Relaxed structures from a DFT study of the coincidence interface of Mo(110) with N-terminated wurtzite AlN(000-1)

They can include metastable forms and reference structures, such as a clean host or a free molecule. Learned potentials proposed many of the starting structures, and made any amorphous part.

A periodic cell (Al120Mo72N120), relaxed in r2SCAN with the first 32 atoms held:
312
Lattice="-2.7286 7.7175 0.0005 -10.9142 0 -0.0008 -1.041 -0.6574 43.666" pbc="T T T"
Mo -9.62 1.75 1.263
Mo -4.163 1.75 1.263
Mo -6.896 1.676 1.376
Mo -1.439 1.676 1.376
Mo -10.482 4.344 1.394
Mo -7.761 4.263 1.371
Mo -5.025 4.344 1.394
Mo -2.304 4.263 1.371
Mo -8.742 6.795 1.352
Mo -3.285 6.795 1.352
Mo -11.482 6.862 1.395
Mo -6.025 6.862 1.395
N -8.118 -0.183 41.782
N -2.66 -0.183 41.782
N -10.869 1.345 41.834
N -5.412 1.345 41.834
N -8.158 2.914 41.804
N -2.701 2.914 41.804
N -10.878 4.426 41.756
N -5.421 4.426 41.756
N -13.577 6 41.79
N -8.12 6 41.79
Al -9.053 1.356 42.439
Al -3.595 1.356 42.439
Al -11.813 2.886 42.429
Al -6.356 2.886 42.429
Al -9.087 4.485 42.414
Al -3.63 4.485 42.414
Al -11.746 5.972 42.416
Al -6.289 5.972 42.416
Al -11.783 -0.205 42.472
Al -6.326 -0.205 42.472
Mo -10.527 0.437 3.542
Mo -7.81 0.43 3.523
Mo -5.07 0.437 3.542
Mo -2.353 0.43 3.523
Mo -11.419 2.989 3.533
Mo -8.708 2.987 3.541
Mo -5.962 2.989 3.533
Mo -3.251 2.987 3.541
Mo -12.35 5.565 3.553
Mo -9.606 5.581 3.562
Mo -6.893 5.565 3.553
Mo -4.149 5.581 3.562
Mo -9.612 1.708 5.764
Mo -6.888 1.713 5.776
Mo -4.155 1.708 5.764
Mo -1.431 1.713 5.776
Mo -10.523 4.281 5.777
Mo -7.796 4.282 5.768
Mo -5.066 4.281 5.777
Mo -2.339 4.282 5.768
Mo -11.438 6.859 5.774
Mo -8.709 6.862 5.769
Mo -5.981 6.859 5.774
Mo -3.252 6.862 5.769
Mo -10.527 0.427 8.01
Mo -7.797 0.425 8.003
Mo -5.07 0.427 8.01
Mo -2.34 0.425 8.003
Mo -11.437 2.998 7.98
Mo -8.705 3 8.01
Mo -5.98 2.998 7.98
Mo -3.248 3 8.01
Mo -12.341 5.565 7.997
Mo -9.62 5.568 8.002
Mo -6.884 5.565 7.997
Mo -4.163 5.568 8.002
Mo -9.645 1.715 10.217
Mo -6.918 1.705 10.249
Mo -4.188 1.715 10.217
Mo -1.461 1.705 10.249
Mo -10.518 4.294 10.222
Mo -7.791 4.278 10.21
Mo -5.061 4.294 10.222
Mo -2.334 4.278 10.21
Mo -8.685 6.843 10.229
Mo -3.228 6.843 10.229
Mo -11.411 6.871 10.25
Mo -5.954 6.871 10.25
Mo -10.596 0.393 12.398
Mo -5.139 0.393 12.398
Mo -7.746 0.46 12.387
Mo -2.289 0.46 12.387
Mo -11.54 3.003 12.433
Mo -8.84 2.97 12.423
Mo -6.083 3.003 12.433
Mo -3.383 2.97 12.423
Mo -9.551 5.491 12.411
Mo -4.094 5.491 12.411
Mo -12.198 5.599 12.405
Mo -6.741 5.599 12.405
N -9.024 1.351 14.299
N -3.567 1.351 14.299
N -6.363 -0.164 14.364
N -0.906 -0.164 14.365
N -9.077 4.42 14.407
N -3.62 4.42 14.407
N -11.831 5.962 14.541
N -6.374 5.962 14.541
N -11.766 2.906 14.562
N -6.309 2.906 14.562
Al -8.165 -0.209 15.026
Al -2.708 -0.209 15.026
Al -10.86 1.366 15.013
Al -5.403 1.366 15.013
Al -10.872 4.441 15.046
Al -5.414 4.441 15.046
Al -8.17 5.98 15.008
Al -2.713 5.98 15.009
Al -8.104 2.899 15.051
Al -2.647 2.899 15.051
N -8.138 -0.177 16.916
N -2.681 -0.177 16.916
N -10.847 1.34 16.913
N -5.39 1.34 16.913
N -8.146 2.896 16.934
N -2.689 2.896 16.934
N -8.163 5.989 16.917
N -2.705 5.989 16.918
N -10.857 4.447 16.952
N -5.4 4.447 16.952
Al -6.334 -0.187 17.513
Al -0.877 -0.187 17.514
Al -9.058 1.354 17.528
Al -3.601 1.354 17.528
Al -11.779 2.895 17.5
Al -6.322 2.895 17.5
Al -9.064 4.446 17.527
Al -3.607 4.446 17.527
Al -11.8 5.987 17.496
Al -6.343 5.987 17.496
N -6.342 -0.186 19.409
N -0.885 -0.186 19.41
N -9.068 1.355 19.418
N -3.611 1.355 19.418
N -11.796 2.894 19.402
N -6.339 2.894 19.402
N -9.063 4.442 19.42
N -3.606 4.442 19.42
N -11.801 5.99 19.401
N -6.344 5.99 19.401
Al -8.147 -0.191 20.001
Al -2.69 -0.191 20.001
Al -10.876 1.355 20.003
Al -5.419 1.355 20.003
Al -8.142 2.898 20.002
Al -2.685 2.898 20.002
Al -10.877 4.443 19.99
Al -5.42 4.443 19.99
Al -13.602 5.988 20.001
Al -8.145 5.988 20.001
N -8.139 -0.19 21.897
N -2.682 -0.19 21.897
N -10.868 1.356 21.898
N -5.411 1.356 21.898
N -8.138 2.898 21.898
N -2.681 2.898 21.898
N -10.869 4.442 21.891
N -5.412 4.442 21.891
N -13.596 5.987 21.897
N -8.139 5.987 21.897
Al -6.333 -0.188 22.487
Al -0.876 -0.188 22.488
Al -9.061 1.355 22.487
Al -3.604 1.355 22.487
Al -11.789 2.9 22.487
Al -6.332 2.9 22.487
Al -9.063 4.443 22.483
Al -3.606 4.443 22.483
Al -11.79 5.985 22.487
Al -6.333 5.985 22.487
N -6.34 -0.188 24.383
N -0.883 -0.188 24.384
N -9.068 1.355 24.383
N -3.611 1.355 24.383
N -11.797 2.899 24.383
N -6.34 2.899 24.383
N -9.069 4.442 24.381
N -3.612 4.442 24.381
N -11.797 5.985 24.383
N -6.34 5.985 24.383
Al -8.146 -0.188 24.973
Al -2.689 -0.188 24.973
Al -10.875 1.356 24.973
Al -5.418 1.356 24.973
Al -8.146 2.899 24.972
Al -2.689 2.899 24.972
Al -10.874 4.442 24.973
Al -5.417 4.442 24.973
Al -13.603 5.985 24.972
Al -8.146 5.985 24.972
N -8.139 -0.188 26.869
N -2.682 -0.188 26.869
N -10.868 1.356 26.87
N -5.411 1.356 26.87
N -8.139 2.899 26.869
N -2.682 2.899 26.869
N -10.867 4.443 26.87
N -5.41 4.443 26.87
N -13.596 5.986 26.869
N -8.139 5.986 26.869
Al -6.333 -0.188 27.459
Al -0.876 -0.188 27.46
Al -9.062 1.356 27.459
Al -3.604 1.356 27.459
Al -11.79 2.899 27.459
Al -6.333 2.899 27.459
Al -9.062 4.443 27.46
Al -3.604 4.443 27.46
Al -11.79 5.986 27.459
Al -6.333 5.986 27.459
N -6.34 -0.188 29.356
N -0.883 -0.188 29.356
N -9.068 1.356 29.356
N -3.611 1.356 29.356
N -11.797 2.899 29.356
N -6.34 2.899 29.356
N -9.068 4.443 29.356
N -3.611 4.443 29.356
N -11.797 5.986 29.356
N -6.34 5.986 29.356
Al -8.146 -0.188 29.945
Al -2.689 -0.188 29.945
Al -10.875 1.356 29.946
Al -5.417 1.356 29.946
Al -8.146 2.899 29.946
Al -2.689 2.899 29.946
Al -10.875 4.443 29.946
Al -5.417 4.443 29.946
Al -13.603 5.986 29.946
Al -8.146 5.986 29.946
N -8.139 -0.187 31.842
N -2.682 -0.187 31.842
N -10.867 1.356 31.842
N -5.41 1.356 31.842
N -8.139 2.9 31.842
N -2.682 2.9 31.842
N -10.867 4.443 31.843
N -5.41 4.443 31.843
N -13.596 5.987 31.843
N -8.139 5.987 31.843
Al -11.79 -0.187 32.432
Al -6.333 -0.187 32.432
Al -9.061 1.356 32.432
Al -3.604 1.356 32.432
Al -11.79 2.9 32.433
Al -6.333 2.9 32.433
Al -9.061 4.443 32.433
Al -3.604 4.443 32.433
Al -11.789 5.987 32.433
Al -6.332 5.987 32.433
N -11.797 -0.186 34.328
N -6.339 -0.186 34.328
N -9.068 1.357 34.328
N -3.611 1.357 34.328
N -11.797 2.9 34.329
N -6.34 2.9 34.329
N -9.068 4.443 34.33
N -3.611 4.443 34.33
N -11.796 5.987 34.33
N -6.338 5.987 34.33
Al -8.145 -0.185 34.919
Al -2.688 -0.185 34.919
Al -10.873 1.357 34.918
Al -5.416 1.357 34.918
Al -8.146 2.9 34.92
Al -2.689 2.9 34.92
Al -10.875 4.443 34.921
Al -5.417 4.443 34.921
Al -13.603 5.988 34.918
Al -8.146 5.988 34.918
N -8.137 -0.183 36.816
N -2.68 -0.183 36.816
N -10.865 1.358 36.814
N -5.408 1.358 36.814
N -8.139 2.9 36.818
N -2.682 2.9 36.818
N -10.868 4.442 36.819
N -5.411 4.442 36.819
N -13.595 5.989 36.813
N -8.138 5.989 36.813
Al -11.787 -0.185 37.404
Al -6.33 -0.185 37.404
Al -9.063 1.358 37.411
Al -3.606 1.358 37.411
Al -11.791 2.895 37.409
Al -6.334 2.895 37.409
Al -9.059 4.446 37.405
Al -3.602 4.446 37.405
Al -11.789 5.99 37.402
Al -6.332 5.99 37.402
N -11.79 -0.183 39.299
N -6.333 -0.183 39.299
N -9.072 1.36 39.313
N -3.615 1.36 39.313
N -11.802 2.889 39.309
N -6.345 2.889 39.309
N -9.066 4.45 39.3
N -3.608 4.45 39.3
N -11.793 5.992 39.296
N -6.336 5.992 39.296
Al -8.136 -0.184 39.89
Al -2.679 -0.184 39.89
Al -10.875 1.35 39.911
Al -5.418 1.35 39.911
Al -8.154 2.907 39.9
Al -2.696 2.907 39.9
Al -10.879 4.44 39.875
Al -5.422 4.44 39.875
Al -13.596 5.995 39.892
Al -8.139 5.995 39.892

A slab (Al120Mo72N120, net moment 6.8 μB), relaxed in r2SCAN with the first 32 atoms held:
312
Lattice="-2.7286 7.7175 0 -10.9142 0 0 0 0 54.6751" pbc="T T F"
N -10.884 4.419 33.828
N -5.427 4.419 33.828
N -10.876 1.337 33.907
N -5.418 1.337 33.907
N -8.164 2.907 33.877
N -2.707 2.907 33.877
N -8.126 5.993 33.862
N -2.669 5.993 33.862
N -10.852 7.527 33.855
N -5.395 7.527 33.855
Al -9.059 1.349 34.512
Al -3.602 1.349 34.512
Al -11.819 2.879 34.502
Al -6.362 2.879 34.502
Al -9.093 4.477 34.487
Al -3.636 4.477 34.487
Al -11.752 5.965 34.489
Al -6.295 5.965 34.489
Al -9.061 7.506 34.546
Al -3.604 7.506 34.546
Mo -10.665 1.088 37.005
Mo -5.207 1.088 37.005
Mo -7.941 1.014 37.118
Mo -2.483 1.014 37.118
Mo -8.805 3.602 37.113
Mo -3.348 3.602 37.113
Mo -11.526 3.683 37.136
Mo -6.069 3.683 37.136
Mo -9.786 6.134 37.093
Mo -4.329 6.134 37.093
Mo -12.527 6.201 37.137
Mo -7.07 6.201 37.137
N -11.806 2.894 6.694
N -6.349 2.894 6.694
N -9.077 7.527 6.694
N -3.62 7.527 6.694
N -9.081 1.352 6.807
N -3.624 1.352 6.807
N -9.075 4.441 6.809
N -3.618 4.441 6.809
N -11.804 5.98 6.809
N -6.347 5.98 6.809
Al -10.939 1.352 7.109
Al -5.482 1.352 7.109
Al -8.092 2.895 7.154
Al -2.635 2.895 7.154
Al -10.91 4.381 7.159
Al -5.453 4.381 7.159
Al -8.181 6.04 7.159
Al -2.724 6.04 7.159
Al -10.821 7.526 7.154
Al -5.364 7.526 7.154
N -10.864 1.352 9.078
N -5.407 1.352 9.078
N -8.155 2.894 9.087
N -2.698 2.894 9.087
N -10.864 4.451 9.089
N -5.407 4.451 9.089
N -8.136 5.97 9.089
N -2.678 5.97 9.089
N -10.883 7.527 9.087
N -5.426 7.527 9.087
Al -9.077 1.352 9.645
Al -3.62 1.352 9.645
Al -11.791 2.892 9.616
Al -6.334 2.892 9.616
Al -9.062 7.529 9.616
Al -3.605 7.529 9.616
Al -9.065 4.437 9.652
Al -3.608 4.437 9.652
Al -11.793 5.984 9.652
Al -6.336 5.984 9.652
N -11.802 2.896 11.536
N -6.345 2.896 11.536
N -9.074 7.524 11.536
N -3.617 7.524 11.536
N -9.072 1.352 11.553
N -3.615 1.352 11.553
N -9.073 4.439 11.556
N -3.616 4.439 11.556
N -11.802 5.982 11.556
N -6.345 5.982 11.556
Al -10.881 1.352 12.11
Al -5.424 1.352 12.11
Al -8.148 2.894 12.118
Al -2.691 2.894 12.118
Al -10.881 4.436 12.119
Al -5.424 4.436 12.119
Al -8.152 5.985 12.119
Al -2.695 5.985 12.119
Al -10.876 7.526 12.118
Al -5.419 7.526 12.118
N -10.874 1.352 14.022
N -5.417 1.352 14.022
N -8.142 2.895 14.026
N -2.685 2.895 14.026
N -10.873 4.437 14.027
N -5.416 4.437 14.027
N -8.144 5.984 14.027
N -2.687 5.984 14.027
N -10.871 7.526 14.026
N -5.414 7.526 14.026
Al -9.067 1.352 14.594
Al -3.61 1.352 14.594
Al -11.795 2.894 14.598
Al -6.338 2.894 14.598
Al -9.066 4.439 14.596
Al -3.609 4.439 14.596
Al -11.795 5.982 14.596
Al -6.338 5.982 14.596
Al -9.066 7.527 14.598
Al -3.609 7.527 14.598
N -9.074 1.352 16.503
N -3.617 1.352 16.503
N -11.802 2.895 16.506
N -6.344 2.895 16.506
N -9.073 4.439 16.505
N -3.616 4.439 16.505
N -11.802 5.982 16.505
N -6.345 5.982 16.505
N -9.073 7.526 16.506
N -3.616 7.526 16.506
Al -10.879 1.352 17.078
Al -5.422 1.352 17.078
Al -8.151 2.895 17.076
Al -2.694 2.895 17.076
Al -10.879 4.439 17.076
Al -5.422 4.439 17.076
Al -8.15 5.982 17.076
Al -2.693 5.982 17.076
Al -10.879 7.526 17.076
Al -5.422 7.526 17.076
N -10.872 1.352 18.985
N -5.415 1.352 18.985
N -8.144 2.895 18.984
N -2.687 2.895 18.984
N -10.872 4.439 18.984
N -5.415 4.439 18.984
N -8.144 5.982 18.984
N -2.687 5.982 18.984
N -10.872 7.526 18.984
N -5.415 7.526 18.984
Al -9.066 1.352 19.557
Al -3.609 1.352 19.557
Al -11.795 2.895 19.556
Al -6.338 2.895 19.556
Al -9.066 4.439 19.556
Al -3.609 4.439 19.556
Al -11.795 5.982 19.556
Al -6.338 5.982 19.556
Al -9.066 7.526 19.556
Al -3.609 7.526 19.556
N -9.073 1.352 21.464
N -3.616 1.352 21.464
N -11.802 2.895 21.464
N -6.345 2.895 21.464
N -9.073 4.439 21.464
N -3.616 4.439 21.464
N -11.802 5.982 21.464
N -6.345 5.982 21.464
N -9.073 7.526 21.464
N -3.616 7.526 21.464
Al -10.879 1.352 22.036
Al -5.422 1.352 22.036
Al -8.15 2.895 22.036
Al -2.693 2.895 22.036
Al -10.879 4.439 22.036
Al -5.422 4.439 22.036
Al -8.15 5.982 22.037
Al -2.693 5.982 22.037
Al -10.879 7.526 22.036
Al -5.422 7.526 22.036
N -10.872 1.352 23.944
N -5.415 1.352 23.944
N -8.144 2.895 23.944
N -2.687 2.895 23.944
N -10.872 4.439 23.944
N -5.415 4.439 23.944
N -8.144 5.982 23.945
N -2.686 5.982 23.945
N -10.872 7.526 23.944
N -5.415 7.526 23.944
Al -9.066 1.352 24.515
Al -3.609 1.352 24.515
Al -11.795 2.895 24.516
Al -6.338 2.895 24.516
Al -9.067 4.438 24.517
Al -3.61 4.438 24.517
Al -11.795 5.982 24.517
Al -6.337 5.982 24.517
Al -9.067 7.526 24.516
Al -3.609 7.526 24.516
N -9.073 1.352 26.423
N -3.616 1.352 26.423
N -11.802 2.895 26.424
N -6.345 2.895 26.424
N -9.074 4.438 26.425
N -3.617 4.438 26.425
N -11.801 5.982 26.425
N -6.344 5.982 26.425
N -9.073 7.526 26.423
N -3.616 7.526 26.423
Al -10.878 1.352 26.995
Al -5.421 1.352 26.995
Al -8.151 2.895 26.997
Al -2.694 2.895 26.997
Al -10.88 4.438 26.998
Al -5.422 4.438 26.998
Al -8.151 5.983 26.994
Al -2.694 5.983 26.994
Al -10.879 7.527 26.996
Al -5.422 7.527 26.996
N -10.871 1.352 28.902
N -5.414 1.352 28.902
N -8.145 2.894 28.905
N -2.687 2.894 28.905
N -10.874 4.436 28.907
N -5.417 4.436 28.907
N -8.144 5.983 28.901
N -2.687 5.983 28.901
N -10.872 7.529 28.904
N -5.414 7.529 28.904
Al -9.069 1.353 29.481
Al -3.611 1.353 29.481
Al -11.797 2.89 29.479
Al -6.34 2.89 29.479
Al -9.065 4.44 29.475
Al -3.608 4.44 29.475
Al -11.795 5.984 29.472
Al -6.338 5.984 29.472
Al -9.064 7.527 29.474
Al -3.607 7.527 29.474
N -9.078 1.354 31.394
N -3.621 1.354 31.394
N -11.808 2.882 31.39
N -6.351 2.882 31.39
N -9.072 4.444 31.381
N -3.614 4.444 31.381
N -11.799 5.986 31.377
N -6.342 5.986 31.377
N -9.068 7.528 31.38
N -3.61 7.528 31.38
Al -10.885 4.433 31.939
Al -5.427 4.433 31.939
Al -10.881 1.344 31.973
Al -5.423 1.344 31.973
Al -8.159 2.901 31.963
Al -2.702 2.901 31.963
Al -8.145 5.989 31.955
Al -2.687 5.989 31.955
Al -10.87 7.527 31.954
Al -5.413 7.527 31.954
Mo -9.752 2.328 39.279
Mo -7.006 2.326 39.273
Mo -4.295 2.328 39.279
Mo -1.549 2.326 39.273
Mo -10.652 4.917 39.301
Mo -7.939 4.906 39.292
Mo -5.195 4.917 39.301
Mo -2.482 4.906 39.292
Mo -11.583 7.488 39.262
Mo -8.841 7.492 39.279
Mo -6.126 7.488 39.262
Mo -3.384 7.492 39.279
Mo -10.659 1.049 41.508
Mo -5.202 1.049 41.508
Mo -7.932 1.051 41.508
Mo -2.474 1.051 41.508
Mo -11.57 3.623 41.513
Mo -8.837 3.618 41.51
Mo -6.112 3.623 41.513
Mo -3.38 3.618 41.51
Mo -12.481 6.197 41.513
Mo -9.754 6.2 41.509
Mo -7.024 6.197 41.513
Mo -4.297 6.2 41.509
Mo -9.749 2.338 43.742
Mo -7.022 2.335 43.739
Mo -4.292 2.338 43.742
Mo -1.565 2.335 43.739
Mo -10.66 4.907 43.743
Mo -7.932 4.912 43.742
Mo -5.203 4.907 43.743
Mo -2.475 4.912 43.742
Mo -11.57 7.483 43.741
Mo -8.843 7.483 43.741
Mo -6.113 7.483 43.741
Mo -3.386 7.483 43.741
Mo -10.661 1.051 45.983
Mo -7.932 1.051 45.984
Mo -5.204 1.051 45.983
Mo -2.475 1.051 45.984
Mo -11.57 3.624 45.983
Mo -8.841 3.622 45.983
Mo -6.113 3.624 45.983
Mo -3.384 3.622 45.983
Mo -12.48 6.196 45.982
Mo -9.751 6.197 45.983
Mo -7.023 6.196 45.982
Mo -4.293 6.197 45.983
Mo -9.751 2.338 48.107
Mo -7.022 2.337 48.107
Mo -4.294 2.338 48.107
Mo -1.565 2.337 48.107
Mo -10.66 4.909 48.105
Mo -7.932 4.91 48.106
Mo -5.203 4.909 48.105
Mo -2.475 4.91 48.106
Mo -11.57 7.482 48.106
Mo -8.841 7.481 48.107
Mo -6.113 7.482 48.106
Mo -3.384 7.481 48.107
